Relaxed surfaces of CdIn2GeN4 (I-42m)

Miller indices refer to the conventional cell with roughly a = 5.0 Å, c = 9.4 Å. A slab's termination, or an adsorbate's site, needn't be the most stable one. Unless it was free, the lattice is the bulk crystal's, which may come from another functional.

A (001) slab (3 Cd, 3 Ge, 6 In and 12 N atoms), relaxed in r2SCAN+rVV10 with the first 8 atoms held:
24
Lattice="4.9581 0 0 0 4.9581 0 0 0 27.1473" pbc="T T F"
Ge 0 0 11.809
Cd 2.479 2.479 11.809
N 3.887 1.071 12.898
N 1.071 3.887 12.898
In 2.479 0 14.118
In 0 2.479 14.118
N 1.408 1.408 15.339
N 3.55 3.55 15.339
Cd 0 0 7.132
Ge 2.479 2.479 7.087
N 3.544 1.414 8.257
N 1.414 3.544 8.257
In 2.479 0 9.499
In 0 2.479 9.499
N 1.073 1.073 10.717
N 3.885 3.885 10.717
Cd 0 0 16.437
Ge 2.479 2.479 16.424
N 3.525 1.434 17.543
N 1.434 3.525 17.543
In 2.479 0 18.766
In 0 2.479 18.766
N 0.452 0.452 19.693
N 4.506 4.506 19.693

A (001) slab (9 Cd, 9 Ge, 18 In and 36 N atoms), relaxed in r2SCAN+rVV10 with the first 24 atoms held:
72
Lattice="7.0117 0 0 -3.5059 10.5176 0 0 0 27.1473" pbc="T T F"
Ge 0 0 11.809
Cd 3.506 0 11.809
Cd 0 3.506 11.809
Ge 3.506 3.506 11.809
Ge 0 7.012 11.809
Cd 3.506 7.012 11.809
N 1.515 0 12.898
N 5.497 0 12.898
N 1.991 3.506 12.898
N 5.021 3.506 12.898
N -1.515 7.012 12.898
N 1.515 7.012 12.898
In 1.753 1.753 14.118
In 5.259 1.753 14.118
In -1.753 5.259 14.118
In 1.753 5.259 14.118
In -1.753 8.765 14.118
In 1.753 8.765 14.118
N 3.506 1.515 15.339
N 0 1.991 15.339
N 0 5.021 15.339
N 3.506 5.497 15.339
N 3.506 8.527 15.339
N 0 9.003 15.339
Cd 3.506 4.281 7.064
Ge 3.506 7.022 7.148
Cd 3.506 9.764 7.094
Ge -0.001 4.076 7.241
Cd 0 7.132 7.224
Ge -0.001 10.056 7.16
N 1.537 3.539 8.161
N 5.474 3.539 8.161
N -1.546 10.489 8.164
N 1.546 10.489 8.164
N -1.98 7.015 8.338
N 1.981 7.015 8.338
In 1.752 1.752 9.401
In 5.26 1.751 9.401
In 1.757 5.266 9.546
In 5.255 5.265 9.546
In -1.754 8.778 9.545
In 1.754 8.778 9.545
N 0 1.511 10.664
N 3.506 1.998 10.661
N 3.506 5.022 10.729
N 0 5.486 10.73
N 0 8.536 10.731
N 3.506 8.999 10.734
Ge 3.506 0.006 16.449
Ge 0 3.497 16.43
Ge 3.507 6.995 16.421
Cd 0 7.051 16.421
Cd 0.003 0.047 16.454
Cd 3.507 3.496 16.492
N 1.999 0.024 17.54
N 5.013 0.026 17.537
N 1.529 3.504 17.51
N 5.483 3.504 17.511
N -1.988 7.02 17.529
N 1.988 7.018 17.527
In -1.428 5.302 18.719
In 1.431 5.3 18.72
In -2.072 8.853 18.743
In 2.083 8.854 18.729
In 1.747 1.783 18.949
In 5.293 1.779 18.95
N 3.509 5.273 20.477
N 0.025 8.577 20.469
N 3.508 5.345 21.585
N 0.037 8.519 21.578
N -2.95 9.846 22.215
N 3.116 10.279 22.556
